Relaxed structures: amorphous Zr oxynitride with 6% N

A learned potential made each cell by melting and quenching, and DFT then relaxed it at 0 K.

A cell of the glass, with its volume free (N4O62Zr34), relaxed in r2SCAN+rVV10:
100
Lattice="10.6457 0 0 0 10.6457 0 0 0 10.6457" pbc="T T T"
Zr 0.322 10.566 0.039
Zr 8.668 5.226 0.071
O 4.398 5.552 0.102
O 4.596 2.816 0.223
Zr 0.804 3.249 0.245
O 4.757 8.566 0.244
O 1.814 1.396 0.26
O 7.591 3.282 0.331
O 10.191 8.63 0.445
O 7.367 8.265 0.548
O 9.96 1.748 0.66
Zr 6.121 10.022 0.921
O 6.7 5.786 1.245
Zr 3.496 1.419 1.322
Zr 5.577 4.018 1.504
O 9.839 4.097 1.546
Zr 2.806 6.168 1.602
O 1.853 4.179 1.8
O 7.181 0.803 1.997
O 9.122 6.471 1.961
O 4.236 10.408 1.981
O 0.747 10.061 2.174
Zr 8.654 2.423 2.27
Zr 10.439 8.249 2.372
N 1.099 6.786 2.547
Zr 7.282 7.247 2.615
O 4.544 2.494 2.786
O 4.085 4.978 2.765
N 6.297 9.075 2.754
O 2.026 1.683 2.947
O 6.92 3.377 2.944
O 3.837 7.458 2.912
Zr 10.557 5.137 3.162
O 9.394 0.706 3.337
Zr 4.417 9.289 3.635
O 8.725 8.485 3.669
Zr 2.834 3.335 3.825
Zr 7.543 10.361 3.824
Zr 0.701 0.472 4.034
O 9.488 3.337 3.975
O 6.291 6.56 4.147
O 1.303 4.418 4.496
Zr 5.879 2.586 4.633
Zr 4.389 6.119 4.634
O 2.597 10.046 4.615
N 5.344 0.381 4.699
O 9.919 6.185 4.86
O 4.469 4.01 4.984
O 7.669 1.386 5.162
O 2.364 6.632 5.174
N 0.085 9.458 5.332
O 4.301 8.29 5.517
O 2.706 2.067 5.559
O 7.221 3.925 5.618
O 7.123 9.211 5.634
Zr 9.049 7.881 5.777
O 0.241 1.509 5.893
Zr 1.934 8.474 5.888
Zr 9.015 2.92 5.997
Zr 3.818 0.47 6.169
Zr 0.95 5.583 6.269
O 5.121 6.04 6.593
O 5.484 1.908 6.763
O 7.619 6.752 6.774
Zr 6.91 0.363 6.909
O 10.594 3.918 6.888
Zr 5.848 7.938 6.916
O 2.529 4.409 7.012
O 0.068 7.416 6.974
Zr 10.358 10.574 7.213
O 8.77 1.234 7.36
Zr 1.626 2.649 7.414
Zr 6.742 4.889 7.386
O 8.699 9.359 7.413
O 2.466 9.689 7.362
O 5.129 9.983 7.518
O 2.102 6.732 7.819
O 8.113 3.501 7.926
O 3.245 1.444 8.055
O 5.046 4.131 8.437
O 4.433 7.396 8.647
O 0.265 1.427 8.729
Zr 3.282 5.329 8.786
O 6.723 8.397 8.788
O 6.77 1.231 8.932
Zr 4.963 2.131 8.892
O 0.028 9.397 8.856
Zr 0.839 7.529 9.232
Zr 3.786 9.388 9.219
O 2.095 3.668 9.338
O 7.172 5.678 9.313
Zr 8.688 2.106 9.406
Zr 8.626 8.71 9.461
O 9.607 6.767 9.556
O 9.904 3.926 9.724
O 2.064 9.146 10.138
O 8.777 10.634 10.064
O 4.592 0.379 10.226
Zr 5.846 6.99 10.215
O 1.943 6.228 10.333

A cell of the glass, with its volume free (N4O62Zr34), relaxed in r2SCAN+rVV10:
100
Lattice="10.7236 0 0 0 10.7236 0 0 0 10.7236" pbc="T T T"
Zr 4.856 9.648 0.056
O 1.153 0.112 0.323
O 8.506 3.761 0.328
O 0.539 3.061 0.44
O 9.211 1.338 0.673
O 6.081 8.072 0.663
O 9.151 9.105 0.667
O 3.216 3.119 0.891
Zr 6.877 4.804 0.964
Zr 3.442 5.131 1.228
Zr 1.836 1.605 1.34
Zr 0.429 9.242 1.288
O 10.365 6.975 1.515
Zr 4.981 2.135 1.697
Zr 8.195 10.558 1.715
Zr 9.597 3.081 1.932
O 1.931 8.057 2.01
O 4.52 9.455 2.049
O 5.191 4.137 2.091
O 6.617 1.192 2.19
O 7.327 6.238 2.366
O 4.44 6.375 2.67
Zr 5.935 7.886 2.72
O 3.5 1.169 2.825
O 0.698 2.333 2.897
O 7.796 3.752 2.9
O 1.369 10.581 2.86
O 2.19 4.97 2.961
O 9.031 1.445 3.108
O 7.206 9.496 3.147
O 10.219 4.705 3.237
Zr 0.745 6.59 3.171
O 9.825 9.724 3.232
Zr 2.999 9.399 3.337
O 5.257 2.781 3.997
Zr 4.621 4.844 4.129
Zr 8.216 5.463 4.124
Zr 7.233 1.808 4.246
Zr 10.684 0.761 4.286
O 9.748 7.069 4.357
O 1.672 8.073 4.416
O 4.71 8.278 4.41
Zr 1.118 3.733 4.464
O 7.281 7.45 4.574
Zr 8.561 9.044 4.765
Zr 3.855 1.598 4.853
O 5.692 0.567 5.093
O 1.814 1.735 5.139
O 10.281 2.7 5.233
N 6.252 5.26 5.179
O 0.977 5.61 5.248
O 8.623 0.412 5.288
O 3.198 10.159 5.316
O 3.23 3.721 5.368
N 7.646 2.945 5.82
O 3.832 6.211 5.793
Zr 5.831 7.284 5.993
Zr 2.789 8.024 6.054
O 8.832 5.493 6.313
Zr 10.45 6.681 6.4
O 9.778 8.651 6.363
O 0.152 0.353 6.45
O 6.971 9.243 6.594
Zr 5.198 10.368 6.783
Zr 9.193 1.902 6.891
O 3.872 1.347 7.038
O 4.438 8.536 7.038
Zr 7.168 4.429 7.12
Zr 1.742 1.44 7.321
Zr 3.434 4.739 7.32
N 1.291 7.893 7.444
O 6.494 6.435 7.727
O 5.246 3.824 7.904
O 1.583 5.267 7.853
O 0.211 2.688 7.966
Zr 0.031 9.552 8.063
O 6.055 0.842 8.297
O 8.234 3.183 8.363
O 1.743 10.599 8.425
N 8.972 0.489 8.498
O 3.881 6.316 8.464
O 2.753 3.02 8.624
Zr 7.627 9.726 8.69
O 9.022 8.316 8.785
Zr 4.675 2.178 9.022
O 5.733 9.005 9.017
Zr 2.073 7.127 9.302
Zr 0.746 4.089 9.402
O 10.302 5.717 9.376
Zr 5.6 6.957 9.518
Zr 7.96 1.885 9.944
O 0.583 8.37 10.038
O 3.581 8.171 10.212
O 7.518 6.204 10.266
O 6.059 2.778 10.536
O 2.045 5.475 10.53
Zr 9.354 7.119 10.459
O 7.058 10.679 10.591
O 4.171 0.896 10.714
O 5.061 5.435 10.716

A cell of the glass, with its volume free (N4O62Zr34), relaxed in r2SCAN+rVV10:
100
Lattice="10.7982 0 0 0 10.7982 0 0 0 10.7982" pbc="T T T"
Zr 7.481 4.767 0.044
Zr 1.467 3.34 0.238
N 0.796 5.328 0.259
O 10.104 10.063 0.349
Zr 1.829 7.067 0.573
O 1.945 9.152 0.598
O 5.275 0.958 0.863
O 5.849 3.775 0.901
O 8.336 3.025 0.983
Zr 5.991 9.785 1.178
O 3.15 3.698 1.323
O 8.61 5.484 1.524
O 3.578 6.134 1.611
O 1.589 0.669 1.675
O 6.193 6.366 1.855
O 7.462 0.24 1.982
Zr 6.724 2.26 1.974
O 9.239 8.128 2.035
O 4.253 8.935 2.084
O 0.8 3.548 2.243
Zr 9.476 10.361 2.245
Zr 2.277 9.641 2.549
Zr 9.55 3.915 2.56
O 1.39 6.958 2.551
O 10.018 1.455 2.779
Zr 2.407 4.908 2.935
Zr 7.901 6.815 2.938
O 6.63 8.604 2.95
Zr 4.85 7.174 3.056
O 0.333 9.47 3.182
Zr 1.177 1.726 3.42
O 5.509 2.812 3.63
N 8.034 3.061 3.63
O 9.567 5.753 3.694
O 2.934 0.326 3.844
Zr 10.704 7.477 3.867
O 2.682 3.062 4.033
O 3.648 5.919 4.256
O 2.729 8.446 4.302
O 8.648 10.745 4.33
O 10.665 3.193 4.493
O 6.502 5.944 4.533
O 1.123 5.576 4.729
O 8.67 8.038 4.687
Zr 7.048 9.658 4.727
O 5.379 0.075 4.789
Zr 4.162 1.852 4.759
Zr 9.165 1.791 5.009
Zr 6.754 3.864 5.049
O 0.488 0.741 5.12
O 5.268 8.21 5.152
Zr 3.758 9.7 5.474
Zr 2.423 6.786 5.812
O 0.427 7.99 5.759
O 8.848 4.275 6.033
O 7.329 2.09 6.062
Zr 0.104 4.315 6.194
O 4.785 2.992 6.286
O 3.133 0.624 6.376
Zr 5.845 6.73 6.507
O 7.521 9.557 6.629
Zr 9.325 8.134 6.753
Zr 1.205 1.032 6.935
O 10.071 2.077 6.904
O 1.793 2.972 6.876
O 4.058 5.872 6.937
O 6.491 4.677 7.023
O 3.006 8.482 6.976
O 7.697 6.94 7.154
O 1.671 5.488 7.257
O 10.095 6.234 7.263
Zr 3.424 4.007 7.632
Zr 8.371 5.155 7.838
Zr 6.365 2.363 7.909
O 5.551 8.283 7.965
O 5.474 0.542 8.15
O 10.325 4.021 8.455
O 0.191 0.438 8.588
N 9.022 8.964 8.599
Zr 7.038 9.771 8.651
O 7.853 0.941 8.838
Zr 9.563 2.034 8.943
Zr 3.795 8.562 8.928
Zr 0.55 5.713 9.034
N 4.707 3.012 9.062
O 7.83 3.498 9.066
O 2.754 10.325 9.109
O 2.521 4.401 9.45
O 8.86 6.108 9.719
Zr 4.268 0.996 9.806
O 5.949 5.619 9.827
O 0.496 7.636 9.775
O 3.325 6.895 9.92
O 2.422 1.725 10.122
O 5.07 9.717 10.106
Zr 1.125 0.08 10.416
Zr 9.297 8.152 10.372
O 10.7 2.026 10.598
Zr 4.348 4.847 10.7
O 7.402 9.008 10.708

A cell of the glass, with its volume free (N4O62Zr34), relaxed in r2SCAN+rVV10:
100
Lattice="10.6642 0 0 0 10.6642 0 0 0 10.6642" pbc="T T T"
Zr 2.223 0.985 0.071
O 3.945 5.035 0.059
O 4.093 2.345 0.188
O 10.048 3.424 0.2
O 1.709 3.018 0.406
O 7.453 3.949 0.486
Zr 9.2 5.277 0.686
Zr 5.988 5.427 0.709
Zr 10.624 8.38 0.707
Zr 4.692 8.532 0.824
Zr 7.946 10.524 1.144
O 6.547 1.518 1.212
O 2.95 7.772 1.221
O 4.246 10.502 1.421
Zr 3.215 3.789 1.68
O 7.679 6.156 1.739
O 0.005 6.249 1.754
O 1.173 0.792 1.878
O 8.765 8.733 1.863
Zr 0.077 2.556 2.001
O 5.429 4.177 2.258
O 5.505 7.226 2.294
O 8.821 1.325 2.369
O 0.767 8.665 2.524
Zr 7.27 2.96 2.58
O 9.191 3.995 2.552
O 3.343 5.6 2.619
O 3.689 2.179 2.929
O 6.723 9.873 2.924
N 1.381 3.785 2.985
Zr 2.353 7.354 3.025
Zr 7.438 7.756 3.141
Zr 4.517 0.329 3.385
O 3.144 9.22 3.512
Zr 10.491 5.312 3.685
Zr 1.079 10.366 3.677
O 6.194 1.598 3.839
Zr 4.936 5.556 3.95
O 8.943 6.658 4.097
O 0.458 1.718 4.243
O 9.83 10.11 4.247
Zr 7.991 0.292 4.288
O 6.64 4.21 4.452
Zr 2.443 2.656 4.583
O 2.741 0.577 4.731
O 8.422 2.317 4.707
O 1.269 6.186 4.722
O 6.456 6.739 4.775
O 3.688 7.036 4.782
O 3.604 4.387 4.999
O 1.141 8.894 5.246
O 7.875 9.031 5.197
O 9.608 4.495 5.384
O 4.937 9.854 5.383
Zr 7.974 5.728 5.75
Zr 3.149 8.848 5.658
Zr 6.387 2.616 5.771
Zr 10.101 2.497 5.865
O 4.436 2.138 5.996
O 1.329 3.367 6.126
Zr 9.899 9.013 6.123
O 7.194 0.774 6.165
Zr 2.395 5.464 6.385
O 10.06 0.43 6.658
Zr 6.484 9.481 6.702
O 9.222 6.998 6.788
O 7.333 4.036 7.005
O 2.988 7.407 7.266
O 2.599 10.055 7.266
Zr 3.815 0.938 7.517
O 4.055 5.035 7.583
N 6.427 7.65 7.707
O 0.292 8.602 7.855
O 8.322 9.552 7.889
O 9.6 2.64 7.965
N 1.122 5.117 8.098
O 5.492 10.607 8.055
O 2.652 2.475 8.478
Zr 10.405 6.571 8.467
Zr 4.889 6.72 8.525
Zr 9.463 0.54 8.649
O 5.571 2.41 8.622
Zr 2.137 8.827 8.93
Zr 7.67 3.487 8.993
Zr 0.567 3.365 9.121
Zr 4.132 3.725 9.166
O 9.172 4.943 9.163
O 6.038 4.9 9.296
O 3.578 0.132 9.533
O 0.562 1.227 9.459
O 7.844 1.465 9.53
Zr 7.571 8.373 9.46
O 3.94 8.177 9.559
O 1.013 7.309 9.905
Zr 5.534 0.892 10.183
O 9.114 7.185 10.2
O 6.032 7.192 10.34
O 9.306 9.871 10.335
O 1.372 9.72 10.572
N 6.477 9.713 10.586

A cell of the glass, with its volume free (N4O62Zr34), relaxed in r2SCAN+rVV10:
100
Lattice="10.8523 0 0 0 10.8523 0 0 0 10.8523" pbc="T T T"
O 5.717 10.486 0.407
Zr 7.73 3.273 0.483
O 9.535 7.084 0.51
O 1.651 1.504 0.624
Zr 7.922 8.138 0.583
O 0.656 9.432 0.76
N 3.63 4.89 0.875
Zr 5.139 6.253 0.989
O 4.321 2.246 1.232
O 8.428 9.975 1.192
Zr 10.339 5.448 1.282
O 6.28 4.495 1.399
O 1.355 6.08 1.508
N 7.292 1.5 1.713
Zr 2.548 3.157 1.686
O 4.175 7.92 1.796
Zr 1.234 0.072 1.931
O 8.782 4.274 1.904
O 3.351 10.324 1.938
Zr 5.331 0.768 2.118
O 7.194 7.051 2.202
O 10.296 0.979 2.465
O 0.63 3.831 2.473
Zr 8.424 0.168 3.002
O 1.911 1.709 3.322
Zr 7.302 4.915 3.312
O 3.256 4.202 3.423
Zr 3.22 8.811 3.416
O 6.534 10.242 3.402
O 10.398 6.217 3.489
O 1.126 9.726 3.627
Zr 1.647 5.385 3.698
O 5.506 5.974 3.744
O 8.896 8.964 3.703
O 1.908 7.38 3.823
Zr 10.612 2.47 3.879
Zr 10.733 8.185 4.041
O 4.564 1.066 4.067
Zr 6.888 7.956 4.1
O 8.963 3.892 4.433
O 4.954 8.535 4.397
O 8.858 1.408 4.555
O 6.346 3.649 4.605
O 7.962 6.336 4.784
O 0.569 4.198 5.124
Zr 4.567 4.738 5.073
Zr 2.679 1.224 5.206
O 3.203 10.07 5.279
Zr 5.416 10.467 5.278
O 0.58 1.482 5.461
O 2.677 5.539 5.56
Zr 9.733 5.471 5.581
Zr 7.817 2.696 5.886
O 10.664 7.372 5.881
O 6.9 9.044 5.912
O 3.385 2.994 5.996
O 6.697 1.037 6.144
O 5.306 5.744 6.78
Zr 1.896 4.104 6.931
O 8.572 4.511 6.976
O 2.994 7.808 7.017
O 9.422 9.971 7.007
O 4.568 0.185 7.073
Zr 10.704 0.626 7.261
O 2.038 0.701 7.301
O 9.27 2.11 7.391
O 6.422 3.279 7.409
O 0.037 5.227 7.416
Zr 1.162 7.108 7.531
Zr 7.781 9.159 7.735
Zr 3.066 9.745 7.663
O 0.99 9.182 7.852
Zr 5.754 1.515 8.059
Zr 6.928 5.262 8.141
O 7.605 7.173 8.054
O 0.844 2.776 8.217
N 2.545 5.505 8.296
Zr 4.279 6.749 8.348
Zr 9.841 3.736 8.669
O 4.68 8.797 8.688
O 6.95 10.814 8.706
O 3.955 2.178 8.856
O 0.204 0.362 9.268
Zr 2.038 1.519 9.462
O 0.756 7.261 9.498
N 5.43 5.319 9.59
O 8.212 4.498 9.656
O 8.801 9.267 9.698
O 2.887 10.366 9.712
Zr 0.032 9.18 9.787
O 6.311 2.242 10.06
O 8.965 1.992 10.283
O 2.43 3.452 10.333
Zr 4.601 3.546 10.342
O 3.483 7.174 10.299
O 0.029 4.63 10.353
Zr 2.059 5.599 10.419
Zr 7.705 0.416 10.578
O 6.075 7.843 10.733
Zr 4.255 9.12 10.795

A cell of the glass, with its volume free (N4O62Zr34), relaxed in r2SCAN+rVV10:
100
Lattice="10.8301 0 0 0 10.8301 0 0 0 10.8301" pbc="T T T"
Zr 3.567 0.409 0.001
O 8.414 8.401 0.006
O 9.039 5.883 0.141
O 6.217 6.794 0.279
O 7.135 3.132 0.353
Zr 5.88 4.783 0.568
O 9.861 3.417 0.653
O 1.565 4.134 0.708
O 2.835 9.577 0.8
O 1.796 1.272 0.892
O 5.441 9.134 0.866
O 0.163 9.174 1.129
Zr 10.728 5.428 1.326
O 8.792 0.676 1.381
O 4.848 1.031 1.373
O 3.932 5.567 1.398
Zr 4.178 7.749 1.544
O 1.676 6.646 1.694
Zr 8.008 7.021 1.777
Zr 6.732 10.555 1.823
Zr 8.262 2.705 1.957
O 7.516 5.029 1.991
O 5.482 3.827 2.449
O 7.602 8.905 2.643
N 9.995 6.888 2.688
Zr 1.753 1.465 2.823
O 5.609 6.911 2.88
O 2.948 3.093 2.978
Zr 2.625 5.087 3.045
Zr 0.876 8.175 2.981
N 6.947 1.349 3.095
O 0.541 4.383 3.073
O 3.068 8.307 3.171
Zr 4.934 2.11 3.26
O 10.754 1.722 3.586
O 5.34 9.861 3.578
O 1.357 10.317 3.684
O 3.386 0.925 3.934
O 7.753 6.571 3.901
N 8.374 3.499 3.996
Zr 6.502 4.844 4.025
Zr 6.298 8.195 4.245
O 1.719 6.459 4.407
O 4.067 5.308 4.457
Zr 3.505 9.856 4.56
Zr 10.423 3.605 4.685
Zr 10.454 0.039 4.841
O 10.643 8.662 4.766
O 8.528 10.528 4.925
Zr 7.605 1.818 5.02
O 5.84 2.866 4.962
Zr 9.365 7.043 5.021
O 4.749 7.933 5.658
O 7.652 8.098 5.75
O 9.995 5.321 5.766
Zr 3.163 6.538 5.831
O 9.738 1.943 5.887
O 6.716 5.43 5.985
O 1.157 3.674 6.06
O 2.489 8.741 6.1
O 4.313 10.663 6.233
O 10.767 10.543 6.82
O 7.669 0.878 6.938
Zr 8.24 9.585 6.92
O 9.745 7.923 7.123
O 4.188 5.204 7.295
O 1.498 6.628 7.279
Zr 0.834 8.664 7.305
Zr 0.425 4.809 7.514
Zr 4.167 9.319 7.635
Zr 6.175 6.018 7.764
O 6.417 9.685 7.844
Zr 9.731 1.362 7.977
O 5.363 2.219 8.24
Zr 3.849 3.412 8.311
O 9.437 5.415 8.395
O 7.561 7.46 8.544
O 5.019 7.627 8.497
Zr 6.606 0.774 8.739
N 10.496 3.14 8.666
O 2.305 9.275 8.695
O 8.803 10.36 8.747
O 1.978 4.29 8.897
O 8.155 2.107 9.064
O 6.826 4.822 9.231
Zr 9.409 7.19 9.334
O 10.735 8.787 9.293
O 2.806 1.85 9.415
O 4.728 10.434 9.352
Zr 8.693 3.936 9.732
O 10.762 0.799 9.823
Zr 6.374 8.596 9.886
O 4.322 4.297 10.034
Zr 1.014 2.586 10.18
O 0.666 6.464 10.23
Zr 2.639 5.48 10.5
O 3.297 7.371 10.483
Zr 1.527 8.46 10.513
O 7.103 10.598 10.543
Zr 9.494 10.288 10.76
